Relaxed surfaces of NiPt2Sn6 (I4/mmm)

Miller indices refer to the conventional cell with roughly a = 4.5 Å, c = 19.1 Å. A slab's termination, or an adsorbate's site, needn't be the most stable one. Unless it was free, the lattice is the bulk crystal's, which may come from another functional.

A (103) slab (2 Ni, 4 Pt and 12 Sn atoms), relaxed in RPBE:
18
Lattice="4.6093 0 0 -2.3047 12.0266 0 0 0 20.0183" pbc="T T F"
Sn 2.3 6.72 7.123
Sn -0.003 2.592 7.195
Sn -0.002 10.755 7.158
Pt -0.007 8.049 8.236
Ni -0.004 0.029 8.335
Pt 2.299 4.007 8.26
Sn 2.302 1.269 8.976
Sn -0.004 5.367 8.964
Sn 2.3 9.454 8.968
Sn 0.002 8.107 11.043
Sn 2.309 4.01 11.055
Sn 2.31 11.95 11.05
Ni 2.308 9.348 11.683
Pt 2.312 1.327 11.782
Pt 0.005 5.37 11.759
Sn 2.307 6.785 12.824
Sn 0.004 2.657 12.895
Sn 0.002 10.649 12.86

A (103) slab with C added as an adsorbate (1 C, 4 Ni, 8 Pt and 24 Sn atoms), relaxed in RPBE with the first 18 atoms held:
37
Lattice="9.2187 0 0 -2.3047 12.0266 0 0 0 20.0183" pbc="T T F"
Sn -0.003 2.592 5.945
Sn 4.607 2.592 5.945
Sn 2.3 6.72 5.873
Sn 6.91 6.72 5.873
Sn -0.002 10.755 5.908
Sn 4.607 10.755 5.908
Pt 2.299 4.007 7.01
Pt 6.909 4.007 7.01
Pt -0.007 8.049 6.986
Pt 4.602 8.049 6.986
Ni -0.004 0.029 7.085
Ni 4.606 0.029 7.085
Sn 2.302 1.269 7.726
Sn 6.912 1.269 7.726
Sn -0.004 5.367 7.714
Sn 4.605 5.367 7.714
Sn 2.3 9.454 7.718
Sn 6.909 9.454 7.718
Sn 0.051 0.086 9.738
Sn -0.079 7.805 9.68
Sn 6.859 4.008 9.813
Sn 2.344 4.121 9.803
Sn 2.236 11.997 9.836
Sn 4.569 8.258 9.862
Pt 6.876 1.327 10.535
Pt 4.629 5.535 10.497
Ni 1.857 9.411 10.451
Ni -1.793 9.614 10.509
Pt 2.321 1.525 10.562
Pt -0.04 5.252 10.566
C 0.081 9.771 10.795
Sn 2.264 6.79 11.636
Sn 6.895 6.801 11.646
Sn -0.047 2.692 11.702
Sn 4.626 2.766 11.673
Sn 4.9 10.765 11.678
Sn -0.338 11.355 12.295

A (103) slab (4 Ni, 8 Pt and 24 Sn atoms), relaxed in RPBE with the first 18 atoms held:
36
Lattice="9.2187 0 0 -2.3047 12.0266 0 0 0 20.0183" pbc="T T F"
Sn -0.003 2.592 5.945
Sn 4.607 2.592 5.945
Sn 2.3 6.72 5.873
Sn 6.91 6.72 5.873
Sn -0.002 10.755 5.908
Sn 4.607 10.755 5.908
Pt 2.299 4.007 7.01
Pt 6.909 4.007 7.01
Pt -0.007 8.049 6.986
Pt 4.602 8.049 6.986
Ni -0.004 0.029 7.085
Ni 4.606 0.029 7.085
Sn 2.302 1.269 7.726
Sn 6.912 1.269 7.726
Sn -0.004 5.367 7.714
Sn 4.605 5.367 7.714
Sn 2.3 9.454 7.718
Sn 6.909 9.454 7.718
Sn 2.3 4.025 9.803
Sn 6.91 4.026 9.802
Sn -0.006 8.116 9.795
Sn 4.604 8.112 9.791
Sn 2.299 11.973 9.789
Sn 6.911 11.965 9.786
Ni 2.303 9.383 10.441
Ni 6.907 9.38 10.446
Pt 2.294 1.353 10.539
Pt 6.909 1.354 10.537
Pt -0.004 5.391 10.51
Pt 4.604 5.388 10.508
Sn -0.008 2.687 11.629
Sn 4.601 2.685 11.634
Sn 2.298 6.805 11.562
Sn 6.904 6.801 11.576
Sn -0.004 10.671 11.571
Sn 4.607 10.668 11.563

A (103) slab with CH3 added as an adsorbate (1 C, 3 H, 4 Ni, 8 Pt and 24 Sn atoms), relaxed in RPBE with the first 18 atoms held:
40
Lattice="9.2187 0 0 -2.3047 12.0266 0 0 0 20.0183" pbc="T T F"
Sn -0.003 2.592 5.945
Sn 4.607 2.592 5.945
Sn 2.3 6.72 5.873
Sn 6.91 6.72 5.873
Sn -0.002 10.755 5.908
Sn 4.607 10.755 5.908
Pt 2.299 4.007 7.01
Pt 6.909 4.007 7.01
Pt -0.007 8.049 6.986
Pt 4.602 8.049 6.986
Ni -0.004 0.029 7.085
Ni 4.606 0.029 7.085
Sn 2.302 1.269 7.726
Sn 6.912 1.269 7.726
Sn -0.004 5.367 7.714
Sn 4.605 5.367 7.714
Sn 2.3 9.454 7.718
Sn 6.909 9.454 7.718
Sn 2.301 3.986 9.798
Sn 6.914 4.015 9.79
Sn -0.036 8.133 9.787
Sn 4.639 8.133 9.785
Sn 2.305 11.955 9.789
Sn 6.908 11.962 9.797
Ni 2.299 9.363 10.436
Pt 2.303 1.315 10.545
Pt 6.908 1.346 10.537
Pt -0.008 5.394 10.509
Pt 4.61 5.388 10.511
Ni 6.909 9.397 10.47
Sn 2.299 6.797 11.444
Sn -0.006 2.686 11.636
Sn 4.607 2.685 11.629
Sn 6.908 6.789 11.552
Sn 0 10.666 11.598
Sn 4.599 10.674 11.598
C 2.301 6.763 13.662
H 2.297 5.717 13.99
H 1.403 7.28 14.02
H 3.205 7.273 14.018
